Relaxed point defects in As49La4Ir3Os12 (R-3)

Each is one defect in a periodic cell, named by the atoms that it adds and removes. Nearby atoms may have rearranged, and its site needn't be the most stable one. Unless it was free, the lattice is the bulk crystal's, which may come from another functional.

One interstitial H atom (As49HIr3La4Os12), relaxed in PBEsol with the lattice free:
69
Lattice="6.0439 3.5071 9.8786 0.0268 7.0017 -9.8906 -0.0582 -0.0002 29.6715" pbc="T T T"
As 1.206 5.254 -3.751
As 2.089 7.145 -1.224
Os 3.007 5.24 -0.013
As 6.036 10.48 -0.014
As 0.875 4.077 0.265
As 5.092 8.444 1.298
As 2.98 6.285 2.204
Os 2.981 8.715 2.483
As 2.084 2.263 2.723
As 1.188 5.234 3.69
As 3.93 8.234 4.672
Os 2.999 1.741 4.93
Os 6.034 7.01 4.911
As 3.032 4.177 5.175
As 0.881 1.918 6.147
As 2.085 7.157 6.2
As 5.157 6.59 7.135
Os 3.044 5.209 7.408
H 4.576 4.604 7.539
As 0.863 4.03 7.673
As 3.691 3.159 8.681
As 5.114 8.626 8.684
As 2.94 6.311 9.617
As 1.944 2.167 10.195
As 1.152 5.234 11.092
As 4.707 5.319 11.189
La 6.004 10.469 11.151
As 3.914 8.239 12.091
Os 6.007 7.009 12.356
As 2.972 4.176 12.616
As 0.841 1.904 13.576
La 5.997 3.494 13.618
As 2.1 7.164 13.582
As 5.104 6.443 14.558
Os 2.976 5.238 14.818
Ir 6.014 10.488 14.822
As 0.86 4.011 15.08
La 0.066 6.917 15.903
As 3.875 3.315 16.036
As 5.107 8.568 16.071
As 2.986 6.297 17.027
Ir 6.002 3.507 17.281
As 2.047 2.234 17.556
As 1.255 5.154 18.459
As 4.795 5.244 18.549
As 3.925 8.27 19.485
Os 2.966 1.738 19.772
Os 5.981 6.998 19.764
As 3.024 4.166 20.038
As 0.847 1.899 20.984
As 2.174 7.219 21.063
As 5.084 6.442 21.974
Os 2.971 5.242 22.241
Ir 6.004 10.493 22.236
As 0.843 4.016 22.498
As 3.866 3.32 23.458
As 5.079 8.557 23.478
As 2.942 6.305 24.444
As 2.034 2.263 24.964
As 4.77 5.237 25.964
As 3.872 8.212 26.92
Os 2.963 1.76 27.167
Os 5.994 6.976 27.168
As 2.97 4.19 27.442
As 0.838 2.03 28.324
La 5.954 3.502 28.417
As 5.079 6.404 29.376
As 3.855 3.326 30.873
As 4.763 5.247 33.38
